Relaxed surfaces of SiNBr (Pca21)

Miller indices refer to the conventional cell with roughly a = 5.5 Å, b = 8.7 Å, c = 4.9 Å. A slab's termination, or an adsorbate's site, needn't be the most stable one. Unless it was free, the lattice is the bulk crystal's, which may come from another functional.

A (010) slab (8 Br, 8 N and 8 Si atoms), relaxed in r2SCAN+rVV10:
24
Lattice="4.8809 0 0 0 5.5105 0 0 0 27.8113" pbc="T T F"
Br 4.505 2.772 6.951
Br 2.065 5.493 6.951
Si 4.814 3.29 9.063
Si 2.373 4.976 9.063
N 1.614 3.458 9.426
N 4.055 4.808 9.426
N 1.615 0.702 10.017
N 4.055 2.053 10.017
Si 4.814 0.535 10.379
Si 2.373 2.221 10.379
Br 4.505 0.017 12.493
Br 2.064 2.738 12.493
Br 4.505 2.773 15.318
Br 2.064 5.493 15.318
Si 4.814 3.29 17.432
Si 2.373 4.976 17.432
N 1.615 3.458 17.794
N 4.055 4.808 17.794
N 1.614 0.703 18.385
N 4.055 2.052 18.385
Si 4.814 0.534 18.748
Si 2.373 2.221 18.748
Br 4.505 0.017 20.861
Br 2.065 2.738 20.861
